Relaxed surfaces of MgCd3Te4 (P-43m)

Miller indices refer to the conventional cell with roughly a = 6.6 Å. A slab's termination, or an adsorbate's site, needn't be the most stable one. Unless it was free, the lattice is the bulk crystal's, which may come from another functional.

A (320) slab (18 Cd, 6 Mg and 24 Te atoms), relaxed in r2SCAN+rVV10 with the first 22 atoms held:
48
Lattice="6.4961 0 0 0 23.422 0 0 0 26.9919" pbc="T T F"
Te 4.89 19.393 11.249
Te 1.606 7.652 11.269
Cd 3.248 9.909 11.694
Mg 0 21.62 11.694
Te 4.89 0.425 12.14
Te 1.606 12.166 12.12
Cd 0 2.703 12.595
Cd 3.248 14.414 12.595
Te 4.89 4.98 13.051
Te 1.606 16.661 13.071
Mg 0 7.207 13.496
Cd 3.248 18.918 13.496
Te 4.89 9.434 13.941
Te 1.606 21.175 13.921
Cd 3.248 0 14.397
Cd 0 11.711 14.397
Te 1.606 2.247 14.872
Te 4.89 13.988 14.852
Cd 3.248 4.504 15.298
Mg 0 16.215 15.298
Te 1.606 6.761 15.723
Te 4.89 18.442 15.743
Te 4.606 1.554 7.517
Te 4.634 5.992 8.318
Cd 6.459 23.353 8.484
Mg 5.918 3.661 8.724
Te 4.615 10.446 9.271
Te 1.801 21.768 9.514
Cd 5.972 8.078 9.556
Cd 3.173 0.783 9.9
Te 4.609 14.839 10.146
Te 1.607 3.146 10.313
Mg 5.956 12.497 10.447
Cd 3.307 5.439 10.738
Cd 5.977 16.901 11.304
Cd 2.74 9.229 15.666
Cd 0.05 20.696 16.245
Cd 2.695 13.647 16.508
Te 4.89 23.018 16.659
Te 1.359 11.268 16.845
Mg 6.419 1.927 17.091
Cd 2.727 18.073 17.411
Te 5.103 4.349 17.485
Te 1.337 15.725 17.694
Cd 2.669 22.502 18.243
Cd 3.211 2.826 18.504
Te 1.381 20.141 18.669
Te 1.325 1.225 19.445

A (320) slab (27 Cd, 9 Mg and 36 Te atoms), relaxed in r2SCAN+rVV10 with the first 20 atoms held:
72
Lattice="6.4961 0 0 0 23.422 0 0 0 32.3969" pbc="T T F"
Te 4.89 9.434 13.941
Cd 3.248 0 14.397
Cd 0 11.711 14.397
Te 1.606 2.247 14.872
Te 4.89 13.988 14.852
Cd 3.248 4.504 15.298
Mg 0 16.215 15.298
Te 1.606 6.761 15.723
Te 4.89 18.442 15.743
Cd 3.248 9.008 16.198
Cd 0 20.719 16.198
Te 1.606 11.256 16.674
Te 4.89 22.997 16.654
Mg 0 1.802 17.099
Cd 3.248 13.513 17.099
Te 4.89 4.029 17.545
Te 1.606 15.77 17.525
Cd 0 6.306 18
Cd 3.248 18.017 18
Te 4.89 8.583 18.456
Te 4.565 1.559 7.556
Te 4.65 6.025 8.325
Cd 6.406 23.374 8.578
Mg 5.878 3.66 8.752
Te 4.704 10.5 9.245
Te 1.791 21.765 9.497
Cd 5.986 8.094 9.596
Cd 3.155 0.772 9.952
Te 4.736 14.919 10.13
Te 1.562 3.137 10.348
Mg 6.043 12.554 10.457
Cd 3.218 5.453 10.671
Te 4.761 19.444 11.007
Te 1.608 7.683 11.334
Cd 6.052 17.031 11.334
Cd 3.312 9.963 11.621
Mg 0.048 21.44 11.704
Te 4.933 0.36 12.126
Te 1.655 12.2 12.167
Cd 3.321 14.496 12.515
Cd 6.443 2.69 12.647
Te 4.826 4.98 12.993
Te 1.666 16.718 13.119
Cd 3.388 19.014 13.393
Mg 6.469 7.181 13.533
Te 1.634 21.167 13.967
Te 1.568 20.245 18.522
Cd 3.199 22.522 18.848
Mg 0.098 10.722 18.987
Te 4.946 12.996 19.305
Te 1.551 1.35 19.376
Cd 3.183 3.626 19.746
Cd 0.081 15.244 19.886
Te 4.927 17.552 20.219
Te 1.64 5.92 20.297
Cd 3.259 8.315 20.728
Mg 0.001 19.775 20.817
Cd 2.8 12.714 21.043
Te 4.877 22.049 21.088
Te 1.446 10.337 21.365
Cd 6.475 0.877 21.718
Cd 2.763 17.2 21.908
Te 4.838 3.203 22.022
Te 1.473 14.798 22.281
Mg 6.387 5.532 22.447
Cd 2.731 21.671 22.786
Te 5.074 7.945 22.93
Te 1.42 19.281 23.141
Cd 2.634 2.688 23.631
Cd 3.141 6.405 23.847
Te 1.388 0.299 24.08
Te 1.26 4.812 24.819
